Relaxed structures: LaScO3/KTa0.75Sb0.25O3 on KTa0.75Sb0.25O3(001)

Each layer is strained to the substrate's lattice, and an alloy is one ordered cell. In a superlattice, the layers' middles were held while the interfaces relaxed.

Bulk LaScO3, strained in its (001) plane, started from a⁻a⁻c⁺ tilts (LaScO3), relaxed in r2SCAN:
{"group": "Pnma", "cell": {"a": 5.634, "b": 8.219, "c": 5.634}, "sites": [["La", "4c", 0.0382, 0.75, 0.4893], ["O", "4c", 0.0264, 0.25, 0.0944], ["O", "8d", 0.2039, 0.0519, 0.7046], ["Sc", "4a", 0, 0, 0]]}

Bulk LaScO3, strained in its (001) plane, started from a⁻a⁻c⁻ tilts (LaScO3), relaxed in r2SCAN:
{"group": "C2/c", "cell": {"a": 9.98, "b": 5.634, "c": 5.634, "beta": 124.36}, "sites": [["La", "4e", 0, 0.2332, 0.25], ["O", "4e", 0, 0.3532, 0.75], ["O", "8f", 0.1894, 0.0001, 0.6893], ["Sc", "4c", 0.25, 0.25, 0]]}

A superlattice of the two layers (11 K, 13 La, 72 O, 3 Sb, 13 Sc and 8 Ta atoms), relaxed in r2SCAN:
120
Lattice="5.634 0 0 0 5.634 0 0.0007 0.0013 48.6096" pbc="T T T"
Ta 5.59 0.02 0.013
Sc 2.82 2.851 0.015
O 0.124 0.01 1.953
O 2.716 2.826 2.046
K 5.61 2.812 2.001
K 2.833 5.63 1.998
Ta 0.015 0.001 4.009
O 1.401 1.399 4.037
O 4.236 1.4 3.963
Sb 2.813 2.818 3.975
O 1.397 4.235 4.037
O 4.235 4.238 3.963
K 2.824 0.001 5.975
O 5.618 0.002 5.982
O 2.836 2.818 5.976
K 5.632 2.818 5.975
Ta 0 0 7.963
O 1.409 1.409 7.963
O 4.226 1.409 7.963
Ta 2.817 2.817 7.963
O 1.409 4.226 7.963
O 4.226 4.226 7.963
O 0 0.001 9.954
K 2.817 0.001 9.951
K 0 2.818 9.952
O 2.817 2.818 9.953
Ta 0 0.001 11.945
O 1.408 1.409 11.945
O 4.227 1.409 11.945
Sb 2.817 2.818 11.945
O 1.408 4.227 11.945
O 4.226 4.227 11.945
O 0 0.001 13.935
K 2.817 0.001 13.938
K 0 2.818 13.938
O 2.817 2.818 13.936
Ta 5.634 0.003 15.928
O 1.406 1.414 15.906
O 4.22 1.415 15.945
Ta 2.807 2.821 15.914
O 1.405 4.227 15.904
O 4.219 4.227 15.944
O 0.059 0.002 17.904
K 2.804 0.009 17.891
O 2.733 2.826 17.921
K 5.631 2.822 17.902
O 4.21 1.397 19.8
O 4.222 4.244 19.803
Ta 5.597 0.013 19.922
Sb 2.826 2.842 19.895
O 1.437 1.388 20.041
O 1.459 4.292 20.045
O 3.011 2.759 21.822
O 5.358 5.622 21.837
K 0.028 2.88 21.991
La 2.801 0.18 22.107
O 1.296 1.542 23.735
O 1.795 4.545 23.679
Sc 2.811 2.811 23.995
Sc 0.067 5.588 24.004
O 4.007 1.121 24.216
O 4.483 3.978 24.427
O 0.508 0.112 26.04
La 5.61 2.597 26.008
O 2.323 2.961 26.027
La 2.888 5.432 25.985
O 3.978 1.144 27.629
O 4.51 3.945 27.658
Sc 2.838 2.819 28.073
Sc 0.004 5.628 28.073
O 1.163 1.668 28.487
O 1.68 4.485 28.494
La 2.76 0.216 30.118
O 3.356 2.664 30.125
La 0.068 3.033 30.111
O 5.105 5.486 30.125
O 1.153 1.669 31.745
O 1.665 4.486 31.745
Sc 0.001 0.001 32.172
Sc 2.818 2.818 32.172
O 3.97 1.15 32.599
O 4.482 3.967 32.599
O 0.532 0.15 34.227
La 5.574 2.603 34.227
O 2.286 2.967 34.227
La 2.878 5.42 34.227
O 3.97 1.15 35.855
O 4.482 3.967 35.855
Sc 0.001 0.001 36.281
Sc 2.818 2.818 36.281
O 1.153 1.669 36.708
O 1.665 4.486 36.708
La 2.757 0.216 38.336
O 3.349 2.669 38.336
La 0.061 3.033 38.336
O 5.103 5.486 38.336
O 1.151 1.671 39.967
O 1.666 4.489 39.966
Sc 5.629 0.002 40.381
Sc 2.82 2.819 40.383
O 3.968 1.15 40.818
O 4.483 3.967 40.82
O 0.518 0.148 42.434
La 5.579 2.599 42.445
O 2.294 2.969 42.431
La 2.869 5.416 42.442
O 3.93 1.107 44.119
O 4.52 3.926 44.132
Sc 2.792 2.813 44.484
Sc 0.021 5.626 44.472
O 1.095 1.716 44.858
O 1.717 4.541 44.858
La 2.799 0.176 46.533
O 3.238 2.702 46.509
La 5.612 2.961 46.542
O 5.226 5.562 46.534
O 1.268 1.472 48.17
O 1.468 4.386 48.162
O 4.158 1.274 48.599
O 4.394 4.145 48.591
